Relaxed structures: Mg2C3

A uniaxial stress strained Mg2C3 along [001]. Positive strain is tensile. The atoms and the rest of the lattice relaxed, so that the only stress is the imposed one.

Mg2C3 (C2/m), relaxed in r2SCAN+D4 (our DFT code):
{"group": "C2/m", "cell": {"a": 4.762, "b": 4.664, "c": 4.996, "beta": 104.22}, "sites": [["C", "2a", 0, 0, 0], ["C", "4i", 0.1962, 0, 0.2387], ["Mg", "4i", 0.1918, 0.5, 0.3011]]}

Mg2C3 (C2/m), +1.2% uniaxial strain along [001], relaxed in HSE06 (our DFT code):
{"group": "C2/m", "cell": {"a": 4.762, "b": 4.656, "c": 5.069, "beta": 104.93}, "sites": [["C", "2a", 0, 0, 0], ["C", "4i", 0.193, 0, 0.2391], ["Mg", "4i", 0.1907, 0.5, 0.304]]}

Mg2C3 (C2/m), +1.2% uniaxial strain along [001], relaxed in PBEsol (VASP):
{"group": "C2/m", "cell": {"a": 4.769, "b": 4.643, "c": 5.036, "beta": 104.33}, "sites": [["C", "2a", 0, 0, 0], ["C", "4i", 0.1969, 0, 0.2388], ["Mg", "4i", 0.1913, 0.5, 0.3022]]}

Mg2C3 (C2/m), +1.2% uniaxial strain along [001], relaxed in r2SCAN (our DFT code):
{"group": "C2/m", "cell": {"a": 4.752, "b": 4.668, "c": 5.072, "beta": 104.73}, "sites": [["C", "2a", 0, 0, 0], ["C", "4i", 0.1926, 0, 0.2399], ["Mg", "4i", 0.1919, 0.5, 0.3035]]}

Mg2C3 (C2/m), +1.2% uniaxial strain along [001], relaxed in LDA (our DFT code):
{"group": "C2/m", "cell": {"a": 4.715, "b": 4.595, "c": 4.99, "beta": 104.19}, "sites": [["C", "2a", 0, 0, 0], ["C", "4i", 0.1966, 0, 0.2391], ["Mg", "4i", 0.1914, 0.5, 0.3026]]}

Mg2C3 (C2/m), +1.2% uniaxial strain along [001], relaxed in r2SCAN+D4 (our DFT code):
{"group": "C2/m", "cell": {"a": 4.741, "b": 4.654, "c": 5.056, "beta": 104.64}, "sites": [["C", "2a", 0, 0, 0], ["C", "4i", 0.1932, 0, 0.2401], ["Mg", "4i", 0.1919, 0.5, 0.303]]}

Mg2C3 (C2/m), +2.4% uniaxial strain along [001], relaxed in HSE06 (our DFT code):
{"group": "C2/m", "cell": {"a": 4.744, "b": 4.647, "c": 5.129, "beta": 105.39}, "sites": [["C", "2a", 0, 0, 0], ["C", "4i", 0.1899, 0, 0.2404], ["Mg", "4i", 0.1905, 0.5, 0.3059]]}

Mg2C3 (C2/m), +2.4% uniaxial strain along [001], relaxed in PBEsol (VASP):
{"group": "C2/m", "cell": {"a": 4.749, "b": 4.634, "c": 5.095, "beta": 104.76}, "sites": [["C", "2a", 0, 0, 0], ["C", "4i", 0.1939, 0, 0.2401], ["Mg", "4i", 0.1914, 0.5, 0.304]]}

Mg2C3 (C2/m), +2.4% uniaxial strain along [001], relaxed in r2SCAN (our DFT code):
{"group": "C2/m", "cell": {"a": 4.734, "b": 4.659, "c": 5.132, "beta": 105.2}, "sites": [["C", "2a", 0, 0, 0], ["C", "4i", 0.1894, 0, 0.2412], ["Mg", "4i", 0.1916, 0.5, 0.3053]]}

Mg2C3 (C2/m), +2.4% uniaxial strain along [001], relaxed in LDA (our DFT code):
{"group": "C2/m", "cell": {"a": 4.695, "b": 4.587, "c": 5.049, "beta": 104.62}, "sites": [["C", "2a", 0, 0, 0], ["C", "4i", 0.1936, 0, 0.2404], ["Mg", "4i", 0.1915, 0.5, 0.3044]]}

Mg2C3 (C2/m), +2.4% uniaxial strain along [001], relaxed in r2SCAN+D4 (our DFT code):
{"group": "C2/m", "cell": {"a": 4.723, "b": 4.645, "c": 5.116, "beta": 105.1}, "sites": [["C", "2a", 0, 0, 0], ["C", "4i", 0.19, 0, 0.2413], ["Mg", "4i", 0.1917, 0.5, 0.3048]]}

Mg2C3 (C2/m), +3.6% uniaxial strain along [001], relaxed in HSE06 (our DFT code):
{"group": "C2/m", "cell": {"a": 4.729, "b": 4.639, "c": 5.189, "beta": 105.89}, "sites": [["C", "2a", 0, 0, 0], ["C", "4i", 0.1866, 0, 0.2416], ["Mg", "4i", 0.19, 0.5, 0.3076]]}

Mg2C3 (C2/m), +3.6% uniaxial strain along [001], relaxed in PBEsol (VASP):
{"group": "C2/m", "cell": {"a": 4.732, "b": 4.627, "c": 5.155, "beta": 105.22}, "sites": [["C", "2a", 0, 0, 0], ["C", "4i", 0.1908, 0, 0.2414], ["Mg", "4i", 0.1913, 0.5, 0.3058]]}

Mg2C3 (C2/m), +3.6% uniaxial strain along [001], relaxed in r2SCAN (our DFT code):
{"group": "C2/m", "cell": {"a": 4.72, "b": 4.65, "c": 5.192, "beta": 105.71}, "sites": [["C", "2a", 0, 0, 0], ["C", "4i", 0.1862, 0, 0.2424], ["Mg", "4i", 0.191, 0.5, 0.307]]}

Mg2C3 (C2/m), +3.6% uniaxial strain along [001], relaxed in LDA (our DFT code):
{"group": "C2/m", "cell": {"a": 4.678, "b": 4.58, "c": 5.109, "beta": 105.09}, "sites": [["C", "2a", 0, 0, 0], ["C", "4i", 0.1905, 0, 0.2416], ["Mg", "4i", 0.1913, 0.5, 0.3062]]}

Mg2C3 (C2/m), +3.6% uniaxial strain along [001], relaxed in r2SCAN+D4 (our DFT code):
{"group": "C2/m", "cell": {"a": 4.708, "b": 4.637, "c": 5.176, "beta": 105.6}, "sites": [["C", "2a", 0, 0, 0], ["C", "4i", 0.1868, 0, 0.2425], ["Mg", "4i", 0.1912, 0.5, 0.3065]]}

Mg2C3 (C2/m), +3.6% uniaxial strain along [001], other dimensions held, relaxed in HSE06 (our DFT code):
{"group": "C2/m", "cell": {"a": 4.794, "b": 4.665, "c": 5.189, "beta": 104.99}, "sites": [["C", "2a", 0, 0, 0], ["C", "4i", 0.1858, 0, 0.2386], ["Mg", "4i", 0.1902, 0.5, 0.3068]]}

Mg2C3 (C2/m), +3.6% uniaxial strain along [001], other dimensions held, relaxed in PBEsol (VASP):
{"group": "C2/m", "cell": {"a": 4.804, "b": 4.652, "c": 5.155, "beta": 104.44}, "sites": [["C", "2a", 0, 0, 0], ["C", "4i", 0.1901, 0, 0.2384], ["Mg", "4i", 0.1908, 0.5, 0.305]]}

Mg2C3 (C2/m), +3.6% uniaxial strain along [001], other dimensions held, relaxed in r2SCAN (our DFT code):
{"group": "C2/m", "cell": {"a": 4.784, "b": 4.678, "c": 5.192, "beta": 104.8}, "sites": [["C", "2a", 0, 0, 0], ["C", "4i", 0.1854, 0, 0.2394], ["Mg", "4i", 0.1914, 0.5, 0.3062]]}

Mg2C3 (C2/m), +3.6% uniaxial strain along [001], other dimensions held, relaxed in LDA (our DFT code):
{"group": "C2/m", "cell": {"a": 4.749, "b": 4.604, "c": 5.109, "beta": 104.29}, "sites": [["C", "2a", 0, 0, 0], ["C", "4i", 0.1898, 0, 0.2386], ["Mg", "4i", 0.1909, 0.5, 0.3054]]}

Mg2C3 (C2/m), +3.6% uniaxial strain along [001], other dimensions held, relaxed in r2SCAN+D4 (our DFT code):
{"group": "C2/m", "cell": {"a": 4.773, "b": 4.664, "c": 5.175, "beta": 104.71}, "sites": [["C", "2a", 0, 0, 0], ["C", "4i", 0.1861, 0, 0.2395], ["Mg", "4i", 0.1914, 0.5, 0.3056]]}
